Relaxed crystal structures

Nd2Ti3O9 (C2/c), relaxed in r2SCAN:
{"group": "I2/a", "cell": {"a": 24.067, "b": 5.365, "c": 5.342, "beta": 89.9}, "sites": [["Nd", "8f", 0.0903, 0.5062, 0.0053], ["Ti", "4a", 0, 0, 0], ["Ti", "8f", 0.1755, 0.0006, 0.0027], ["O", "8f", 0.0792, 0.9634, 0.9959], ["O", "8f", 0.0061, 0.1852, 0.3152], ["O", "8f", 0.1528, 0.2537, 0.2492], ["O", "8f", 0.1611, 0.7427, 0.7598], ["O", "4e", 0.25, 0.0287, 0]]}

Nd2Ti3O9 (C2/m), relaxed in r2SCAN:
{"group": "C2/m", "cell": {"a": 7.581, "b": 7.568, "c": 12.614, "beta": 107.53}, "sites": [["Nd", "4i", 0.093, 0, 0.18], ["Nd", "4i", 0.5832, 0, 0.1813], ["Ti", "4e", 0.25, 0.25, 0], ["Ti", "8j", 0.4242, 0.2506, 0.3511], ["O", "4g", 0, 0.1848, 0], ["O", "4i", 0.3041, 0, 0.9815], ["O", "8j", 0.331, 0.2215, 0.1584], ["O", "8j", 0.1551, 0.2551, 0.3131], ["O", "4i", 0.4048, 0, 0.3276], ["O", "4i", 0.9033, 0, 0.3022], ["O", "4h", 0, 0.2282, 0.5]]}

Nd2Ti3O9 (C2/m), relaxed in PBEsol:
{"group": "C2/m", "cell": {"a": 7.556, "b": 7.541, "c": 12.535, "beta": 107.59}, "sites": [["Nd", "4i", 0.0935, 0, 0.1798], ["Nd", "4i", 0.5821, 0, 0.1809], ["Ti", "4e", 0.25, 0.25, 0], ["Ti", "8j", 0.4235, 0.2508, 0.3501], ["O", "4g", 0, 0.1829, 0], ["O", "4i", 0.3066, 0, 0.9823], ["O", "8j", 0.331, 0.2215, 0.1589], ["O", "8j", 0.1543, 0.2553, 0.3123], ["O", "4i", 0.4037, 0, 0.3271], ["O", "4i", 0.9025, 0, 0.301], ["O", "4h", 0, 0.2282, 0.5]]}

Nd4Ti7O20 (P2/c), relaxed in r2SCAN:
{"group": "P2/n", "cell": {"a": 5.359, "b": 5.359, "c": 28.158, "beta": 89.99}, "sites": [["Nd", "4g", 0.5081, 0.0082, 0.0775], ["Nd", "4g", 0.9963, 0.4963, 0.0765], ["Ti", "2a", 0, 0, 0], ["Ti", "2b", 0.5, 0.5, 0], ["Ti", "4g", 0.0029, 0.0001, 0.15], ["Ti", "4g", 0.5, 0.503, 0.15], ["Ti", "2e", 0.25, 0.7502, 0.25], ["O", "4g", 0.1868, 0.3132, 0], ["O", "4g", 0.3102, 0.8102, 0.0097], ["O", "4g", 0.9631, 0.0337, 0.0675], ["O", "4g", 0.5336, 0.4632, 0.0675], ["O", "4g", 0.2484, 0.7485, 0.1266], ["O", "4g", 0.7587, 0.2587, 0.1432], ["O", "4g", 0.2561, 0.2473, 0.1335], ["O", "4g", 0.7472, 0.7562, 0.1335], ["O", "4g", 0.0557, 0.945, 0.2123], ["O", "4g", 0.4448, 0.5559, 0.2123]]}

Nd2Ti2O7 (I4/mmm), relaxed in r2SCAN:
{"group": "I4/mmm", "cell": {"a": 3.685, "c": 21.591}, "sites": [["Nd", "4e", 0, 0, 0.316], ["Ti", "4e", 0, 0, 0.0833], ["O", "2a", 0, 0, 0], ["O", "8g", 0, 0.5, 0.1078], ["O", "4e", 0, 0, 0.207]]}

Nd2Ti2O7 (I4/mmm), relaxed in r2SCAN:
{"group": "I4/mmm", "cell": {"a": 3.813, "c": 21.491}, "sites": [["Nd", "4e", 0, 0, 0.3101], ["Ti", "4e", 0, 0, 0.0832], ["O", "2a", 0, 0, 0], ["O", "8g", 0, 0.5, 0.1081], ["O", "4d", 0, 0.5, 0.25]]}

Nd6Ti8O25 (C2/c), relaxed in r2SCAN:
{"group": "C2/c", "cell": {"a": 69.439, "b": 5.332, "c": 5.314, "beta": 89.94}, "sites": [["Nd", "8f", 0.0558, 0.7444, 0.246], ["Nd", "8f", 0.1187, 0.7553, 0.2551], ["Nd", "8f", 0.2298, 0.7565, 0.2503], ["Ti", "8f", 0.0258, 0.2491, 0.2481], ["Ti", "8f", 0.0872, 0.2501, 0.2504], ["Ti", "8f", 0.1486, 0.2504, 0.253], ["Ti", "8f", 0.2004, 0.2519, 0.2507], ["O", "4e", 0, 0.224, 0.25], ["O", "8f", 0.0312, 0.5073, 0.4906], ["O", "8f", 0.0338, 0.9958, 0.0018], ["O", "8f", 0.0597, 0.283, 0.2538], ["O", "8f", 0.0853, 0.0669, 0.9334], ["O", "8f", 0.0891, 0.433, 0.5678], ["O", "8f", 0.1148, 0.2179, 0.2472], ["O", "8f", 0.1408, 0.5042, 0.4992], ["O", "8f", 0.1432, 0.9926, 0.0105], ["O", "8f", 0.1745, 0.2694, 0.251], ["O", "8f", 0.2063, 0, 0.0006], ["O", "8f", 0.2077, 0.5, 0.5006], ["O", "8f", 0.2366, 0.2314, 0.2502]]}

Nd6Ti8O25 (P-1), relaxed in r2SCAN:
{"group": "P-1", "cell": {"a": 5.327, "b": 5.321, "c": 34.817, "alpha": 89.97, "beta": 94.4, "gamma": 90.04}, "sites": [["Nd", "2i", 0.8024, 0.2519, 0.1117], ["Nd", "2i", 0.3121, 0.7435, 0.1113], ["Nd", "2i", 0.8714, 0.2494, 0.2372], ["Nd", "2i", 0.3622, 0.7566, 0.2376], ["Nd", "2i", 0.9855, 0.2485, 0.4596], ["Nd", "2i", 0.4739, 0.7517, 0.4596], ["Ti", "2i", 0.2759, 0.248, 0.0516], ["Ti", "2i", 0.7775, 0.7494, 0.0516], ["Ti", "2i", 0.337, 0.2503, 0.1745], ["Ti", "2i", 0.837, 0.7502, 0.1745], ["Ti", "2i", 0.3979, 0.2519, 0.2973], ["Ti", "2i", 0.8971, 0.7518, 0.2973], ["Ti", "2i", 0.4518, 0.2513, 0.4007], ["Ti", "2i", 0.9485, 0.7493, 0.4007], ["O", "2i", 0.2284, 0.2326, 0], ["O", "2i", 0.5392, 0.4908, 0.0608], ["O", "2i", 0.0313, 0.0025, 0.0686], ["O", "2i", 0.5277, 0.9928, 0.0648], ["O", "2i", 0.039, 0.5035, 0.0656], ["O", "2i", 0.3361, 0.2747, 0.1194], ["O", "2i", 0.7803, 0.7298, 0.1193], ["O", "2i", 0.1499, 0.9344, 0.1688], ["O", "2i", 0.5238, 0.5663, 0.1801], ["O", "2i", 0.0193, 0.4326, 0.1738], ["O", "2i", 0.6547, 0.0676, 0.1751], ["O", "2i", 0.3389, 0.2271, 0.2296], ["O", "2i", 0.8932, 0.769, 0.2296], ["O", "2i", 0.6431, 0.498, 0.2807], ["O", "2i", 0.1346, 0.0099, 0.2876], ["O", "2i", 0.6351, 0.9969, 0.2832], ["O", "2i", 0.1466, 0.5079, 0.2843], ["O", "2i", 0.4409, 0.2598, 0.349], ["O", "2i", 0.9074, 0.7413, 0.349], ["O", "2i", 0.206, 0.0003, 0.4123], ["O", "2i", 0.7076, 0.5003, 0.4156], ["O", "2i", 0.2064, 0.5003, 0.413], ["O", "2i", 0.7072, 0.0003, 0.4148], ["O", "2i", 0.4699, 0.2477, 0.4732], ["O", "2i", 0.0032, 0.7525, 0.4732]]}

Nd2Ti3O9 (C2/m), relaxed in r2SCAN:
{"group": "C2/m", "cell": {"a": 23.306, "b": 7.605, "c": 7.753, "beta": 89.77}, "sites": [["Nd", "4i", 0.0792, 0, 0.0025], ["Nd", "4i", 0.2485, 0, -0.0001], ["Nd", "4i", 0.4242, 0, 0.0034], ["Nd", "4i", 0.2456, 0, 0.4865], ["Ti", "8j", -0.0009, 0.2502, 0.2708], ["Ti", "8j", 0.1614, 0.2496, 0.2579], ["Ti", "8j", 0.8369, 0.2512, 0.2553], ["O", "4g", 0, 0.2805, 0], ["O", "8j", 0.1678, 0.2037, 0.0036], ["O", "4h", 0, 0.2175, 0.5], ["O", "8j", 0.1772, 0.2812, 0.5033], ["O", "4i", 0.0024, 0, 0.2007], ["O", "4i", 0.1604, 0, 0.2915], ["O", "4i", 0.3386, 0, 0.1942], ["O", "4i", 0.4922, 0, 0.2546], ["O", "4i", 0.6756, 0, 0.2131], ["O", "4i", 0.8183, 0, 0.2727], ["O", "8j", 0.0829, 0.2662, 0.2242], ["O", "8j", 0.9152, 0.2308, 0.2253], ["O", "8j", 0.2494, 0.2145, 0.2377]]}

Nd6Ti8O25 (Cmc21), relaxed in r2SCAN:
{"group": "Cmc2_1", "cell": {"a": 3.858, "b": 90.286, "c": 5.555}, "sites": [["Nd", "4a", 0, 0.5159, 0.201], ["Nd", "4a", 0, 0.5739, 0.2752], ["Nd", "4a", 0, 0.6059, 0.7766], ["Nd", "4a", 0, 0.6654, 0.75], ["Nd", "4a", 0, 0.6939, 0.2519], ["Nd", "4a", 0, 0.7368, 0.8271], ["Ti", "4a", 0, 0.0162, 0.7289], ["Ti", "4a", 0, 0.0449, 0.2393], ["Ti", "4a", 0, 0.0738, 0.7486], ["Ti", "4a", 0, 0.1059, 0.252], ["Ti", "4a", 0, 0.1348, 0.7475], ["Ti", "4a", 0, 0.1624, 0.246], ["Ti", "4a", 0, 0.1971, 0.7402], ["Ti", "4a", 0, 0.2256, 0.2785], ["O", "4a", 0, 0.513, 0.7586], ["O", "4a", 0, 0.5449, 0.2378], ["O", "4a", 0, 0.5768, 0.7167], ["O", "4a", 0, 0.6029, 0.2176], ["O", "4a", 0, 0.6348, 0.7397], ["O", "4a", 0, 0.6662, 0.1997], ["O", "4a", 0, 0.6932, 0.7028], ["O", "4a", 0, 0.7225, 0.2286], ["O", "4a", 0, 0.0022, 0.0494], ["O", "4a", 0, 0.0301, 0.9863], ["O", "4a", 0, 0.027, 0.4485], ["O", "4a", 0, 0.0628, 0.0276], ["O", "4a", 0, 0.0597, 0.49], ["O", "4a", 0, 0.0921, 0.9246], ["O", "4a", 0, 0.0875, 0.4239], ["O", "4a", 0, 0.1202, -0.0079], ["O", "4a", 0, 0.1166, 0.5304], ["O", "4a", 0, 0.1533, 0.9218], ["O", "4a", 0, 0.148, 0.4583], ["O", "4a", 0, 0.1831, -0.0003], ["O", "4a", 0, 0.1768, 0.4988], ["O", "4a", 0, 0.2135, 0.9133], ["O", "4a", 0, 0.2055, 0.4146], ["O", "4a", 0, 0.2366, 0.5459], ["O", "4a", 0, 0.2419, 0.0663]]}

Nd6Ti8O25 (P-1), relaxed in r2SCAN:
{"group": "P-1", "cell": {"a": 5.373, "b": 5.367, "c": 34.21, "alpha": 89.9, "beta": 94.48, "gamma": 89.77}, "sites": [["Nd", "2i", 0.7544, 0.254, 0.0005], ["Nd", "2i", 0.3121, 0.754, 0.118], ["Nd", "2i", 0.8724, 0.2599, 0.2359], ["Nd", "2i", 0.3666, 0.7542, 0.235], ["Nd", "2i", 0.9882, 0.2536, 0.4591], ["Nd", "2i", 0.4713, 0.7475, 0.4591], ["Ti", "2i", 0.2818, 0.2511, 0.0606], ["Ti", "2i", 0.7814, 0.751, 0.0606], ["Ti", "2i", 0.3293, 0.2609, 0.1726], ["Ti", "2i", 0.8367, 0.7606, 0.173], ["Ti", "2i", 0.3983, 0.2553, 0.2957], ["Ti", "2i", 0.8999, 0.7535, 0.2957], ["Ti", "2i", 0.4528, 0.2497, 0.4007], ["Ti", "2i", 0.9486, 0.7529, 0.4008], ["O", "2i", 0.2032, 0.2952, 0], ["O", "2i", 0.5564, 0.4805, 0.0529], ["O", "2i", 0.0074, 0.0296, 0.0533], ["O", "2i", 0.5005, 0.9766, 0.0468], ["O", "2i", 0.0865, 0.5539, 0.0643], ["O", "2i", 0.3441, 0.2097, 0.1141], ["O", "2i", 0.7666, 0.785, 0.1142], ["O", "2i", 0.1457, 0.9493, 0.173], ["O", "2i", 0.5406, 0.5553, 0.1734], ["O", "2i", 0.0564, 0.4721, 0.1637], ["O", "2i", 0.6344, 0.0398, 0.1835], ["O", "2i", 0.324, 0.2846, 0.2278], ["O", "2i", 0.9037, 0.714, 0.2277], ["O", "2i", 0.6462, 0.5006, 0.2815], ["O", "2i", 0.1383, 0.0087, 0.2824], ["O", "2i", 0.6386, 1.0016, 0.2783], ["O", "2i", 0.1525, 0.5107, 0.2886], ["O", "2i", 0.4471, 0.2376, 0.3482], ["O", "2i", 0.9019, 0.7666, 0.3482], ["O", "2i", 0.2063, 0.0012, 0.4121], ["O", "2i", 0.7075, 0.5011, 0.4145], ["O", "2i", 0.2058, 0.5012, 0.411], ["O", "2i", 0.7082, 0.0012, 0.416], ["O", "2i", 0.4625, 0.255, 0.4727], ["O", "2i", 0.0102, 0.7457, 0.4727]]}
